Relaxed crystal structures

RuSbS (P1), no spin, relaxed in r2SCAN+rVV10:
{"group": "P1", "cell": {"a": 6.296, "b": 6.182, "c": 6.246, "alpha": 89.84, "beta": 107.6, "gamma": 92.21}, "sites": [["Sb", "1a", 0.2959, 0.0126, 0.3027], ["Ru", "1a", 0.7722, 0.6565, 0.2249], ["Ru", "1a", 0.8278, 1.1282, 0.7512], ["Ru", "1a", 0.3892, 0.6246, 0.8124], ["Ru", "1a", 0.2173, 0.626, 0.388], ["Sb", "1a", 0.9027, 0.281, 0.1484], ["Sb", "1a", 0.9399, 0.5155, 0.6502], ["Sb", "1a", 0.2287, 0.9963, 0.8353], ["S", "1a", 0.422, 0.5076, 0.1745], ["S", "1a", 0.7297, 1.0061, 0.3677], ["S", "1a", 0.7447, 0.7757, 0.8576], ["S", "1a", 0.4717, 0.2637, 0.7009]]}

Os3Sb2S4 (P21/c), relaxed in r2SCAN+rVV10:
{"group": "P2_1/n", "cell": {"a": 5.025, "b": 6.012, "c": 10.666, "beta": 90.15}, "sites": [["Os", "2a", 0, 0, 0], ["Os", "4e", 0.0112, 0.0127, 0.3624], ["Sb", "4e", 0.6914, 0.1302, 0.1727], ["S", "4e", 0.274, 0.8894, 0.171], ["S", "4e", 0.6923, 0.1461, 0.4979]]}

RuSbS (Pbca), relaxed in r2SCAN+rVV10:
{"group": "Pbca", "cell": {"a": 11.555, "b": 6.13, "c": 6.135}, "sites": [["Ru", "8c", 0.8968, 0.0117, 0.8825], ["Sb", "8c", 0.8208, 0.6233, 0.9948], ["S", "8c", 0.9303, 0.3658, 0.7391]]}

OsSbS (P21), relaxed in r2SCAN+rVV10:
{"group": "P2_1", "cell": {"a": 6.217, "b": 6.164, "c": 6.309, "beta": 113.09}, "sites": [["Os", "2a", 0.2913, 0.0135, 0.0281], ["Os", "2a", 0.7405, 0.0131, 0.4397], ["Sb", "2a", 0.1495, 0.642, 0.1246], ["S", "2a", 0.3446, 0.3794, 0.933], ["S", "2a", 0.8497, 0.3879, 0.372], ["Sb", "2a", 0.6586, 0.6459, 0.5708]]}

RuSbS (P21), relaxed in r2SCAN+rVV10:
{"group": "P2_1", "cell": {"a": 6.2, "b": 6.164, "c": 6.285, "beta": 113.39}, "sites": [["Ru", "2a", 0.2919, 0.0135, 0.0273], ["Ru", "2a", 0.7403, 0.0117, 0.4413], ["Sb", "2a", 0.151, 0.6413, 0.1207], ["S", "2a", 0.3441, 0.3799, 0.9307], ["S", "2a", 0.8494, 0.3873, 0.3748], ["Sb", "2a", 0.6592, 0.6448, 0.5711]]}

OsSbS (Fdd2), no spin, relaxed in r2SCAN+rVV10:
{"group": "Fdd2", "cell": {"a": 10.355, "b": 12.261, "c": 7.008}, "sites": [["Os", "8a", 0, 0, 0.2015], ["Os", "8a", 0, 0, 0.7953], ["Sb", "16b", 0.8588, 0.0602, 0.5004], ["S", "16b", 0.8378, 0.0714, 0.9835]]}

OsSbS (Fdd2), relaxed in r2SCAN+rVV10:
{"group": "Fdd2", "cell": {"a": 10.355, "b": 12.261, "c": 7.009}, "sites": [["Os", "8a", 0, 0, 0.2015], ["Os", "8a", 0, 0, 0.7953], ["Sb", "16b", 0.8588, 0.0602, 0.5004], ["S", "16b", 0.8378, 0.0715, 0.9835]]}

OsSbS (Pbca), relaxed in r2SCAN+rVV10:
{"group": "Pbca", "cell": {"a": 11.595, "b": 6.138, "c": 6.145}, "sites": [["Os", "8c", 0.8964, 0.0123, 0.8821], ["Sb", "8c", 0.8207, 0.6241, 0.9954], ["S", "8c", 0.9302, 0.366, 0.7406]]}
